Relaxed structures: Fm-3m Cu(100) on P-4m2 Si3Ge(110) [diamond structure (100)]

5 cells of Cu(100) on 1 of Si3Ge(110), with [031] along [1-10]; the film is strained by −2.6% and −3.1% in the plane and +3.5% along its normal. The learned potential PET-MAD placed the film on the substrate, for up to three pairs of terminations. DFT then relaxed up to 6 Å on each side of the interface, with the rest of the substrate held and the rest of the film rigid, and the same atoms of each slab alone.

The interface (Cu35Ge9H4Si27), relaxed in r2SCAN+rVV10:
75
Lattice="5.4703 0 0 0 5.496 0 0 0 50.4" pbc="T T F"
H 3.181 0.549 6.557
H 4.9 2.248 6.551
Si 4.038 1.404 7.424
H 0.775 4.768 7.803
H 1.963 3.562 7.937
Ge 5.4 0.074 8.786
Si 2.776 2.713 8.844
Si 1.348 1.402 10.158
Si 4.125 4.102 10.158
Si 0.007 2.755 11.538
Ge 2.729 5.493 11.522
Si 4.098 1.408 12.893
Si 1.374 4.09 12.903
Ge 0 0 14.266
Si 2.735 2.748 14.266
Si 1.368 1.401 15.634
Si 4.103 4.095 15.634
Ge 2.735 0 17.001
Si 0 2.748 17.001
Si 4.103 1.401 18.369
Si 1.368 4.095 18.369
Ge 0 0 19.736
Si 2.735 2.748 19.736
Si 1.368 1.401 21.104
Si 4.103 4.095 21.104
Ge 2.735 0 22.472
Si 0 2.748 22.472
Si 4.103 1.401 23.839
Si 1.368 4.095 23.839
Ge 0 0 25.207
Si 2.735 2.748 25.207
Si 4.102 4.097 26.544
Si 1.368 1.398 26.603
Si 5.427 2.768 27.934
Ge 2.769 5.467 27.946
Si 4.086 1.415 29.341
Si 1.364 4.077 29.296
Ge 0.255 0.243 30.666
Si 2.533 2.574 30.715
Si 4.127 4.117 31.5
Cu 1.418 1.39 32.494
Cu 3.536 0.302 33.019
Cu 4.746 2.453 33.026
Cu 2.46 3.519 32.992
Cu 0.334 4.734 32.997
Cu 5.249 0.847 34.815
Cu 3.027 1.91 34.812
Cu 0.873 3.018 34.801
Cu 4.135 4.127 34.824
Cu 1.93 5.238 34.792
Cu 2.494 3.583 36.649
Cu 0.309 4.672 36.648
Cu 3.589 0.28 36.653
Cu 1.402 1.379 36.66
Cu 4.682 2.478 36.654
Cu 5.23 0.83 38.498
Cu 3.042 1.929 38.498
Cu 0.854 3.028 38.498
Cu 4.136 4.127 38.498
Cu 1.948 5.226 38.498
Cu 3.589 0.279 40.318
Cu 1.401 1.378 40.318
Cu 4.683 2.477 40.318
Cu 2.495 3.577 40.318
Cu 0.307 4.676 40.318
Cu 5.229 0.83 42.152
Cu 3.041 1.929 42.152
Cu 0.852 3.029 42.152
Cu 4.135 4.128 42.152
Cu 1.947 5.227 42.152
Cu 3.587 0.281 43.938
Cu 1.399 1.38 43.938
Cu 4.681 2.479 43.938
Cu 2.493 3.578 43.938
Cu 0.305 4.677 43.938

The strained slab of Fm-3m Cu(100) alone (Cu35), relaxed in r2SCAN+rVV10:
35
Lattice="5.4703 0 0 0 5.496 0 0 0 24" pbc="T T F"
Cu 3.584 0.28 6.51
Cu 1.396 1.38 6.509
Cu 4.678 2.479 6.509
Cu 2.49 3.578 6.509
Cu 0.302 4.677 6.509
Cu 5.225 0.831 8.311
Cu 3.037 1.93 8.311
Cu 0.849 3.029 8.311
Cu 4.131 4.128 8.311
Cu 1.943 5.227 8.311
Cu 3.584 0.281 10.158
Cu 1.396 1.381 10.158
Cu 4.678 2.48 10.158
Cu 2.49 3.579 10.158
Cu 0.302 4.678 10.158
Cu 5.226 0.831 12.002
Cu 3.038 1.93 12.002
Cu 0.849 3.03 12.002
Cu 4.132 4.129 12.002
Cu 1.943 5.228 12.002
Cu 3.585 0.28 13.822
Cu 1.397 1.38 13.822
Cu 4.679 2.479 13.822
Cu 2.491 3.578 13.822
Cu 0.303 4.677 13.822
Cu 5.224 0.832 15.655
Cu 3.036 1.931 15.655
Cu 0.848 3.03 15.655
Cu 4.13 4.129 15.655
Cu 1.942 5.229 15.655
Cu 3.583 0.282 17.442
Cu 1.394 1.381 17.442
Cu 4.677 2.48 17.442
Cu 2.489 3.58 17.442
Cu 0.3 4.679 17.442
